Relaxed surfaces of Sc6Sb5Te (C2/m)

Miller indices refer to the conventional cell with roughly a = 7.2 Å, b = 12.5 Å, c = 7.2 Å, beta = 109.5°. A slab's termination, or an adsorbate's site, needn't be the most stable one. Unless it was free, the lattice is the bulk crystal's, which may come from another functional.

A (131) slab with O added as an adsorbate (OSb15Sc18Te3), relaxed in RPBE with the first 24 atoms held:
37
Lattice="9.401 0 0 3.7629 11.2915 0 0 0 20.9498" pbc="T T F"
Sb 3.766 1.88 6.119
Sb 7.52 3.765 6.118
Sb 1.906 5.645 6.089
Te 5.646 7.529 6.129
Sb 9.381 9.418 6.118
Sb 13.157 11.288 6.121
Sc 6.587 0.944 6.363
Sc 10.336 2.823 6.379
Sc 4.692 4.644 6.4
Sc 8.531 6.561 6.396
Sc 12.157 8.495 6.397
Sc 6.593 10.412 6.406
Te 6.581 0.942 9.225
Sc 3.71 1.9 9.233
Sb 10.32 2.832 9.218
Sc 7.529 3.809 9.22
Sb 4.696 4.708 9.226
Sc 1.884 5.647 9.182
Sb 8.462 6.588 9.225
Sb 2.828 8.468 9.223
Sc 9.396 9.366 9.23
Sb 6.605 10.344 9.231
Sc 3.814 11.275 9.217
Sc 5.64 7.529 9.268
Sc 0.969 2.573 12.026
Sc 4.864 4.572 12.036
Sc 6.752 1.311 12.064
Sc 8.665 6.909 12.126
Sc 11.969 8.327 12.117
Sc 6.234 10.189 12.052
Te 2.03 5.331 12.239
Sb 3.809 1.713 12.301
Sb 7.728 3.977 12.358
Sb 5.605 7.407 12.367
Sb 9.124 10.052 12.366
Sb 12.992 11.181 12.389
O 10.127 8.082 12.891

A (131) slab with O added as an adsorbate (OSb15Sc18Te3), relaxed in RPBE with the first 24 atoms held:
37
Lattice="9.401 0 0 3.7629 11.2915 0 0 0 20.9498" pbc="T T F"
Sb 3.766 1.88 6.119
Sb 7.52 3.765 6.118
Sb 1.906 5.645 6.089
Te 5.646 7.529 6.129
Sb 9.381 9.418 6.118
Sb 13.157 11.288 6.121
Sc 6.587 0.944 6.363
Sc 10.336 2.823 6.379
Sc 4.692 4.644 6.4
Sc 8.531 6.561 6.396
Sc 12.157 8.495 6.397
Sc 6.593 10.412 6.406
Te 6.581 0.942 9.225
Sc 3.71 1.9 9.233
Sb 10.32 2.832 9.218
Sc 7.529 3.809 9.22
Sb 4.696 4.708 9.226
Sc 1.884 5.647 9.182
Sb 8.462 6.588 9.225
Sb 2.828 8.468 9.223
Sc 9.396 9.366 9.23
Sb 6.605 10.344 9.231
Sc 3.814 11.275 9.217
Sc 5.64 7.529 9.268
Sc 0.928 2.74 12.031
Sb 3.51 1.625 12.086
Sb 7.83 4.042 12.068
Sc 8.515 6.849 12.07
Sc 12.224 8.53 12.073
Sc 6.45 10.155 12.084
Sb 9.303 0.014 12.335
Te 1.945 5.647 12.316
Sb 5.593 7.376 12.342
Sb 9.431 9.589 12.315
Sc 4.913 4.265 12.423
Sc 6.432 1.423 12.518
O 5.664 2.874 13.567

A (10-1) slab with O added as an adsorbate (OSb15Sc18Te3), relaxed in RPBE with the first 24 atoms held:
37
Lattice="8.4092 0 0 0 12.6124 0 0 0 20.9447" pbc="T T F"
Sb 2.106 2.115 6.116
Sb 6.303 2.071 6.119
Te 2.101 6.306 6.127
Sb 6.307 6.306 6.08
Sb 2.106 10.497 6.116
Sb 6.303 10.541 6.119
Sc 0.021 0 6.387
Sc 4.182 0 6.361
Sc 4.255 4.156 6.395
Sc 8.358 4.156 6.393
Sc 4.255 8.456 6.395
Sc 8.358 8.456 6.393
Sb 0 0 9.222
Te 4.205 0 9.222
Sc 2.064 2.134 9.214
Sc 6.346 2.134 9.231
Sb 0 4.239 9.222
Sb 4.205 4.199 9.222
Sc 6.291 6.306 9.177
Sb 0 8.374 9.222
Sb 4.205 8.414 9.222
Sc 2.064 10.478 9.214
Sc 6.346 10.478 9.231
Sc 2.118 6.306 9.268
Sc 0.026 4.176 12.042
Sc 4.167 8.052 12.02
Sc 4.24 0.371 12.052
Sc 4.035 4.163 12.05
Sc 8.365 8.804 12.108
Sc 8.239 12.378 12.11
Sb 5.834 10.498 12.243
Sb 1.952 2.049 12.337
Te 6.346 6.254 12.344
Sb 6.331 2.211 12.366
Sb 1.945 6.332 12.392
Sb 2.74 10.538 12.36
O 0.401 10.592 12.807
